Relaxed surfaces of ScN2Nb2H (P-3m1)

Miller indices refer to the conventional cell with roughly a = 3.1 Å, c = 7.7 Å. A slab's termination, or an adsorbate's site, needn't be the most stable one. Unless it was free, the lattice is the bulk crystal's, which may come from another functional.

A (01-12) slab (5 H, 10 N, 10 Nb and 5 Sc atoms), relaxed in r2SCAN:
30
Lattice="3.0561 0 0 0 9.45 0 0 0 23.685" pbc="T T F"
N 1.528 1.602 7.371
H 1.528 4.666 7.439
N 1.528 7.755 7.405
Sc 0 9.385 7.425
Nb 0 3.129 7.575
Nb 0 6.25 7.575
Sc 1.528 1.449 9.641
N 0 3.062 9.646
Nb 1.528 7.76 9.641
N 0 9.327 9.58
Nb 1.528 4.658 9.697
H 0 6.153 9.683
N 1.528 1.37 11.818
Sc 0 2.965 11.842
H 1.528 7.69 11.842
Nb 0 9.247 11.809
N 1.528 4.56 11.867
Nb 0 6.133 11.876
Nb 1.528 1.272 13.988
N 0 2.868 14.039
Sc 1.528 4.481 14.044
Nb 1.528 7.62 14.044
H 0 9.227 14.002
N 0 6.053 14.105
Nb 0 2.801 16.11
Nb 0 9.13 16.11
H 1.528 1.264 16.246
N 1.528 4.328 16.314
Sc 0 5.995 16.26
N 1.528 7.625 16.28

A (01-11) slab (10 H, 20 N, 20 Nb and 10 Sc atoms), relaxed in r2SCAN:
60
Lattice="3.0561 0 0 0 16.5273 0 0 0 27.4361" pbc="T T F"
H 0 4.002 7.531
Nb 1.528 5.201 8.09
N 0 6.659 8.236
Nb 0 13.477 8.181
N 1.528 14.932 8.258
Sc 1.528 8.175 8.675
Sc 0 16.471 8.704
N 0 9.725 9.044
N 1.528 1.489 9.089
Nb 0 2.981 9.526
Nb 1.528 11.182 9.484
H 1.528 4.35 9.939
H 0 12.509 9.944
Nb 0 6.044 10.416
Nb 1.528 14.331 10.439
N 1.528 7.566 10.756
N 0 15.851 10.782
Sc 1.528 0.843 11.209
Sc 0 9.096 11.204
N 0 2.367 11.611
N 1.528 10.634 11.608
Nb 1.528 3.881 12.042
Nb 0 12.138 12.043
H 0 5.379 12.469
H 1.528 13.65 12.466
Nb 1.528 6.918 12.886
Nb 0 15.181 12.899
N 1.528 0.166 13.308
N 0 8.427 13.303
Sc 0 1.695 13.718
Sc 1.528 9.959 13.718
N 1.528 3.225 14.128
N 0 11.491 14.133
Nb 0 4.737 14.537
Nb 1.528 13 14.55
H 1.528 6.268 14.97
H 0 14.539 14.967
Nb 0 7.78 15.393
Nb 1.528 16.037 15.394
N 0 1.023 15.825
N 1.528 9.283 15.828
Sc 1.528 2.547 16.227
Sc 0 10.822 16.232
N 0 4.066 16.654
N 1.528 12.352 16.68
Nb 1.528 5.587 16.997
Nb 0 13.874 17.02
H 0 7.409 17.492
H 1.528 15.568 17.498
Nb 0 0.409 17.91
Nb 1.528 8.736 17.952
N 1.528 1.902 18.347
N 0 10.193 18.392
Sc 0 3.447 18.732
Sc 1.528 11.743 18.761
N 1.528 4.986 19.178
N 0 13.259 19.201
Nb 0 6.441 19.255
Nb 1.528 14.717 19.346
H 0 15.916 19.906

A (01-13) slab (6 H, 12 N, 12 Nb and 6 Sc atoms), relaxed in r2SCAN with the first 14 atoms held:
36
Lattice="3.0561 0 0 -1.528 11.1501 0 0 0 25.7441" pbc="T T F"
Nb 1.528 8.057 10.861
H 0 6.517 11.166
Nb 1.528 4.978 11.471
N 0 3.438 11.776
Sc 1.528 1.885 12.095
N 0 0.331 12.415
Nb 0 9.942 12.72
H 1.528 8.402 13.025
Nb 0 6.863 13.329
N 1.528 5.323 13.634
Sc 0 3.769 13.954
N 1.528 2.216 14.273
Nb 0 0.676 14.578
H 0 10.287 14.883
H 0 2.352 7.547
Nb 1.528 1.099 7.921
N 1.528 10.757 8.024
Sc 0 9.171 8.387
N 1.528 7.607 8.658
Nb 0 6.202 9.141
H 1.528 4.654 9.292
Nb 0 3.104 9.575
N 1.528 1.527 9.935
Sc 1.528 11.116 10.27
N 0 9.565 10.517
Nb 1.528 8.76 15.164
N 0 7.247 15.518
Sc 1.528 5.696 15.773
N 0 4.148 16.132
Nb 1.528 2.539 16.486
H 0 1.012 16.733
Nb 0 10.606 16.913
N 1.528 9.205 17.38
Sc 0 7.629 17.645
N 1.528 6.034 17.995
Nb 0 4.535 18.118
